Relaxed structures: Zn(0001) on V-ended V2AlC(0001) (211 MAX structure)

The metal film is strained to fit the substrate, and the learned potential PET-MAD placed it. DFT then relaxed the substrate's upper half and the film's two nearest planes, with the rest of the film rigid.

The strained film alone (36 Zn atoms), relaxed in r2SCAN+rVV10:
36
Lattice="-5.7599 -4.9883 0 1.44 -7.4824 0 0 0 32.2542" pbc="T T F"
Zn -3.648 -11.831 18.633
Zn -1.734 -10.156 18.63
Zn 0.184 -8.501 18.62
Zn -4.622 -6.835 18.584
Zn -0.289 -6.01 18.62
Zn -2.692 -5.169 18.638
Zn -4.141 -9.33 18.7
Zn -2.214 -7.657 18.669
Zn -0.786 -3.513 18.659
Zn -3.177 -10.439 21.103
Zn -1.248 -8.78 21.148
Zn -3.654 -7.949 21.097
Zn 0.668 -7.117 21.12
Zn -1.733 -6.285 21.103
Zn -4.136 -5.456 21.106
Zn 0.186 -4.625 21.108
Zn -2.219 -3.79 21.125
Zn -0.295 -2.127 21.135
Zn -3.651 -11.821 23.485
Zn -1.731 -10.158 23.485
Zn -4.131 -9.327 23.485
Zn 0.189 -8.495 23.485
Zn -2.211 -7.664 23.485
Zn -4.611 -6.832 23.485
Zn -0.291 -6.001 23.485
Zn -2.691 -5.17 23.485
Zn -0.771 -3.507 23.485
Zn -3.171 -10.435 25.855
Zn -1.251 -8.772 25.855
Zn -3.651 -7.941 25.855
Zn 0.669 -7.11 25.855
Zn -1.731 -6.278 25.855
Zn -4.131 -5.447 25.855
Zn 0.189 -4.615 25.855
Zn -2.211 -3.784 25.855
Zn -0.291 -2.121 25.855

The substrate's slab alone (14 Al, 14 C and 28 V atoms), relaxed in r2SCAN+rVV10:
56
Lattice="-5.7599 -4.9883 0 1.44 -7.4824 0 0 0 32.2542" pbc="T T F"
Al -4.319 -10.809 5.5
Al -2.879 -8.315 5.5
Al 0.001 -8.315 5.5
Al -4.319 -5.821 5.5
Al -1.439 -5.821 5.5
Al -2.879 -3.327 5.5
Al 0.001 -3.327 5.5
V -4.32 -9.145 7.651
V -1.44 -9.145 7.651
V -2.88 -6.651 7.651
V 0 -6.651 7.651
V -4.32 -4.157 7.651
V -1.44 -4.157 7.651
V 0 -1.663 7.651
C -2.88 -9.977 8.779
C -4.32 -7.483 8.779
C -1.44 -7.482 8.779
C -2.88 -4.988 8.779
C 0 -4.988 8.779
C -1.44 -2.494 8.779
C 0 0 8.779
V -4.32 -10.808 9.905
V -2.88 -8.314 9.905
V 0 -8.314 9.905
V -4.32 -5.82 9.905
V -1.44 -5.82 9.905
V -2.88 -3.326 9.905
V 0 -3.326 9.905
Al -4.32 -9.145 12.056
Al -1.44 -9.145 12.056
Al -2.88 -6.651 12.056
Al 0 -6.651 12.056
Al -4.32 -4.157 12.056
Al -1.44 -4.157 12.056
Al 0 -1.663 12.056
V -4.322 -10.809 14.214
V -2.882 -8.315 14.214
V -0.002 -8.315 14.214
V -4.322 -5.821 14.214
V -1.442 -5.821 14.214
V -2.882 -3.327 14.214
V -0.002 -3.327 14.214
C -2.882 -9.979 15.363
C -4.322 -7.484 15.363
C -1.442 -7.485 15.363
C -2.882 -4.99 15.363
C -0.002 -4.99 15.363
C -1.442 -2.496 15.363
C -0.002 -0.002 15.363
V -4.322 -9.148 16.409
V -1.442 -9.148 16.409
V -2.882 -6.653 16.409
V -0.002 -6.653 16.409
V -4.322 -4.159 16.409
V -1.442 -4.159 16.409
V -0.002 -1.665 16.409

The strained film alone (36 Zn atoms), relaxed in r2SCAN+rVV10:
36
Lattice="-5.7599 -4.9883 0 1.44 -7.4824 0 0 0 32.2542" pbc="T T F"
Zn -4.306 -9.66 18.489
Zn -2.386 -7.997 18.489
Zn -4.786 -7.166 18.489
Zn -0.466 -6.334 18.489
Zn -2.866 -5.503 18.49
Zn -5.266 -4.672 18.49
Zn -0.946 -3.84 18.49
Zn -3.346 -3.009 18.49
Zn -1.426 -1.346 18.489
Zn -3.342 -10.773 20.992
Zn -1.422 -9.11 20.992
Zn -3.822 -8.279 20.992
Zn 0.498 -7.447 20.992
Zn -1.902 -6.616 20.992
Zn -4.302 -5.785 20.992
Zn 0.018 -4.953 20.992
Zn -2.382 -4.122 20.992
Zn -0.462 -2.459 20.992
Zn -4.304 -9.662 23.391
Zn -2.384 -7.999 23.391
Zn -4.784 -7.168 23.391
Zn -0.464 -6.337 23.391
Zn -2.864 -5.505 23.391
Zn -5.264 -4.674 23.391
Zn -0.944 -3.843 23.391
Zn -3.344 -3.011 23.391
Zn -1.424 -1.348 23.391
Zn -3.344 -10.771 25.761
Zn -1.424 -9.108 25.761
Zn -3.824 -8.277 25.761
Zn 0.496 -7.445 25.761
Zn -1.904 -6.614 25.761
Zn -4.304 -5.782 25.761
Zn 0.016 -4.951 25.761
Zn -2.384 -4.12 25.761
Zn -0.464 -2.457 25.761
